Relaxed crystal structures

La4GeI5 (C2/m), relaxed in r2SCAN+rVV10:
{"group": "C2/m", "cell": {"a": 19.652, "b": 4.392, "c": 9.11, "beta": 103.36}, "sites": [["La", "4i", 0.1527, 0, 0.0758], ["La", "4i", 0.5016, 0, 0.2212], ["Ge", "2a", 0, 0, 0], ["I", "2c", 0, 0, 0.5], ["I", "4i", 0.33, 0, 0.1839], ["I", "4i", 0.3285, 0, 0.6546]]}

La4GeSe3 (Pm-3m), relaxed in r2SCAN+rVV10:
{"group": "Pm-3m", "cell": {"a": 6.126}, "sites": [["Ge", "1a", 0, 0, 0], ["Se", "3c", 0, 0.5, 0.5], ["La", "1b", 0.5, 0.5, 0.5], ["La", "3d", 0.5, 0, 0]]}

GeMo2O6 (P42/mnm), relaxed in r2SCAN+rVV10:
{"group": "P4_2/mnm", "cell": {"a": 4.696, "c": 8.504}, "sites": [["Ge", "2a", 0, 0, 0], ["Mo", "4e", 0, 0, 0.3514], ["O", "4f", 0.273, 0.273, 0], ["O", "8j", 0.3027, 0.3027, 0.3367]]}

In4GeTe5 (I4/m), relaxed in r2SCAN+rVV10:
{"group": "I4/m", "cell": {"a": 9.721, "c": 6.124}, "sites": [["Ge", "2a", 0, 0, 0], ["In", "8h", 0.1991, 0.4027, 0], ["Te", "2b", 0, 0, 0.5], ["Te", "8h", 0.2935, 0.0985, 0]]}

Ga4GeN5 (I-4), relaxed in r2SCAN+rVV10:
{"group": "I-4", "cell": {"a": 7.146, "c": 4.522}, "sites": [["Ge", "2a", 0, 0, 0], ["Ga", "8g", 0.199, 0.4012, -0.0014], ["N", "2d", 0, 0.5, 0.75], ["N", "8g", 0.0979, 0.1949, 0.2425]]}

In4Ge4O13F (F-43m), relaxed in r2SCAN+rVV10:
{"group": "F-43m", "cell": {"a": 9.804}, "sites": [["Ge", "16e", 0.1246, 0.1246, 0.1246], ["In", "16e", 0.622, 0.622, 0.622], ["O", "24f", 0.2031, 0, 0], ["O", "24g", 0.0451, 0.25, 0.25], ["O", "4b", 0.5, 0.5, 0.5], ["F", "4d", 0.75, 0.75, 0.75]]}

In4Ge4O13F (Imm2), relaxed in r2SCAN+rVV10:
{"group": "Imm2", "cell": {"a": 6.905, "b": 6.984, "c": 9.802}, "sites": [["In", "4c", 0.2425, 0, 0], ["In", "4d", 0, 0.2489, 0.2575], ["Ge", "4c", 0.2501, 0, 0.5063], ["Ge", "4d", 0, 0.2375, 0.7586], ["O", "2a", 0, 0, 0.132], ["O", "2a", 0, 0, 0.4283], ["O", "2a", 0, 0, 0.8371], ["O", "2b", 0, 0.5, 0.0865], ["O", "2b", 0, 0.5, 0.3842], ["O", "8e", 0.198, 0.2061, 0.6308], ["O", "8e", 0.1995, 0.2996, 0.8799], ["F", "2b", 0, 0.5, 0.6868]]}

Sr2GeMoO6 (P4/mmm), relaxed in r2SCAN+rVV10:
{"group": "P4/mmm", "cell": {"a": 3.897, "c": 15.594}, "sites": [["Ge", "2g", 0, 0, 0.1201], ["Mo", "2g", 0, 0, 0.3714], ["Sr", "1c", 0.5, 0.5, 0], ["Sr", "2h", 0.5, 0.5, 0.2379], ["Sr", "1d", 0.5, 0.5, 0.5], ["O", "1a", 0, 0, 0], ["O", "2g", 0, 0, 0.2392], ["O", "1b", 0, 0, 0.5], ["O", "4i", 0, 0.5, 0.1207], ["O", "4i", 0, 0.5, 0.3713]]}

Ti4Ge2N7 (R-3m), relaxed in r2SCAN+rVV10:
{"group": "R-3m", "cell": {"a": 3.019, "c": 51.281}, "sites": [["N", "3a", 0, 0, 0], ["Ti", "6c", 0, 0, 0.3097], ["N", "6c", 0, 0, 0.3806], ["Ti", "6c", 0, 0, 0.0712], ["N", "6c", 0, 0, 0.2411], ["Ge", "6c", 0, 0, 0.2049], ["N", "6c", 0, 0, 0.14]]}

Ti4Ge2N7 (P-3m1), relaxed in r2SCAN+rVV10:
{"group": "P-3m1", "cell": {"a": 3.02, "c": 17.068}, "sites": [["N", "1a", 0, 0, 0], ["Ti", "2d", "2/3", "1/3", 0.0712], ["N", "2d", "1/3", "2/3", 0.1419], ["Ti", "2c", 0, 0, 0.2139], ["N", "2d", "2/3", "1/3", 0.2769], ["Ge", "2d", "2/3", "1/3", 0.3856], ["N", "2d", "1/3", "2/3", 0.4199]]}

Sc4Hf3Ge2N10 (P-3m1), relaxed in r2SCAN:
{"group": "P-3m1", "cell": {"a": 3.17, "c": 25.482}, "sites": [["Hf", "1a", 0, 0, 0], ["N", "2d", "2/3", "1/3", 0.05], ["Sc", "2d", "1/3", "2/3", 0.1037], ["N", "2c", 0, 0, 0.1535], ["Sc", "2d", "2/3", "1/3", 0.2036], ["N", "2d", "1/3", "2/3", 0.2573], ["Hf", "2c", 0, 0, 0.308], ["N", "2d", "2/3", "1/3", 0.3528], ["Ge", "2d", "2/3", "1/3", 0.426], ["N", "2d", "1/3", "2/3", 0.4465]]}

Sc2Ti5Ge2N10 (P-3m1), relaxed in r2SCAN+rVV10:
{"group": "P-3m1", "cell": {"a": 3.043, "c": 24.664}, "sites": [["Ti", "1a", 0, 0, 0], ["N", "2d", "2/3", "1/3", 0.0489], ["Ti", "2d", "1/3", "2/3", 0.0972], ["N", "2c", 0, 0, 0.1457], ["Sc", "2d", "2/3", "1/3", 0.1997], ["N", "2d", "1/3", "2/3", 0.2539], ["Ti", "2c", 0, 0, 0.3033], ["N", "2d", "2/3", "1/3", 0.3464], ["Ge", "2d", "2/3", "1/3", 0.4217], ["N", "2d", "1/3", "2/3", 0.4449]]}

Sc3Hf2Ti2Ge2N10 (P-3m1), relaxed in r2SCAN+rVV10:
{"group": "P-3m1", "cell": {"a": 3.121, "c": 25.01}, "sites": [["Sc", "1a", 0, 0, 0], ["N", "2d", "2/3", "1/3", 0.0526], ["Ti", "2d", "1/3", "2/3", 0.0999], ["N", "2c", 0, 0, 0.1471], ["Sc", "2d", "2/3", "1/3", 0.1986], ["N", "2d", "1/3", "2/3", 0.2534], ["Hf", "2c", 0, 0, 0.3052], ["N", "2d", "2/3", "1/3", 0.3516], ["Ge", "2d", "2/3", "1/3", 0.4259], ["N", "2d", "1/3", "2/3", 0.4474]]}

Sc2Ti5Ge2N10 (P-3m1), relaxed in r2SCAN:
{"group": "P-3m1", "cell": {"a": 3.048, "c": 24.896}, "sites": [["Ti", "1a", 0, 0, 0], ["N", "2d", "2/3", "1/3", 0.0485], ["Ti", "2d", "1/3", "2/3", 0.0965], ["N", "2c", 0, 0, 0.1447], ["Sc", "2d", "2/3", "1/3", 0.1983], ["N", "2d", "1/3", "2/3", 0.252], ["Ti", "2c", 0, 0, 0.3011], ["N", "2d", "2/3", "1/3", 0.3438], ["Ge", "2d", "2/3", "1/3", 0.4185], ["N", "2d", "1/3", "2/3", 0.4416]]}

Sc4TiGe2Nb2N10 (P-3m1), relaxed in r2SCAN:
{"group": "P-3m1", "cell": {"a": 3.105, "c": 25.445}, "sites": [["Ti", "1a", 0, 0, 0], ["N", "2d", "2/3", "1/3", 0.0467], ["Sc", "2d", "1/3", "2/3", 0.0993], ["N", "2c", 0, 0, 0.1501], ["Sc", "2d", "2/3", "1/3", 0.2015], ["N", "2d", "1/3", "2/3", 0.2535], ["Nb", "2c", 0, 0, 0.3033], ["N", "2d", "2/3", "1/3", 0.35], ["Ge", "2d", "2/3", "1/3", 0.423], ["N", "2d", "1/3", "2/3", 0.4443]]}

Sc4Zr3Ge2N10 (P-3m1), relaxed in r2SCAN:
{"group": "P-3m1", "cell": {"a": 3.186, "c": 25.546}, "sites": [["Zr", "1a", 0, 0, 0], ["N", "2d", "2/3", "1/3", 0.0515], ["Sc", "2d", "1/3", "2/3", 0.1039], ["N", "2c", 0, 0, 0.1539], ["Sc", "2d", "2/3", "1/3", 0.2039], ["N", "2d", "1/3", "2/3", 0.2566], ["Zr", "2c", 0, 0, 0.3086], ["N", "2d", "2/3", "1/3", 0.354], ["Ge", "2d", "2/3", "1/3", 0.427], ["N", "2d", "1/3", "2/3", 0.4473]]}

Sc2Ti5Ge2N10 (P2/m), relaxed in r2SCAN+rVV10:
{"group": "P2/m", "cell": {"a": 5.278, "b": 3.042, "c": 24.639, "beta": 90.08}, "sites": [["Ti", "1a", 0, 0, 0], ["Ti", "1e", 0.5, 0.5, 0], ["N", "2m", 0.3385, 0, 0.0486], ["N", "2n", 0.8284, 0.5, 0.0492], ["Sc", "2n", 0.1646, 0.5, 0.1003], ["Ti", "2m", 0.6672, 0, 0.0993], ["N", "2m", -0.0146, 0, 0.1519], ["N", "2n", 0.5126, 0.5, 0.1497], ["Sc", "2m", 0.3332, 0, 0.2018], ["Ti", "2n", 0.8303, 0.5, 0.2027], ["N", "2n", 0.159, 0.5, 0.2537], ["N", "2m", 0.6709, 0, 0.2531], ["Ti", "2m", -0.0024, 0, 0.3032], ["Ti", "2n", 0.5002, 0.5, 0.3028], ["N", "2m", 0.3336, 0, 0.3462], ["N", "2n", 0.8317, 0.5, 0.3463], ["Ge", "2m", 0.333, 0, 0.4215], ["Ge", "2n", 0.833, 0.5, 0.4218], ["N", "2n", 0.1664, 0.5, 0.4448], ["N", "2m", 0.6662, 0, 0.4449]]}
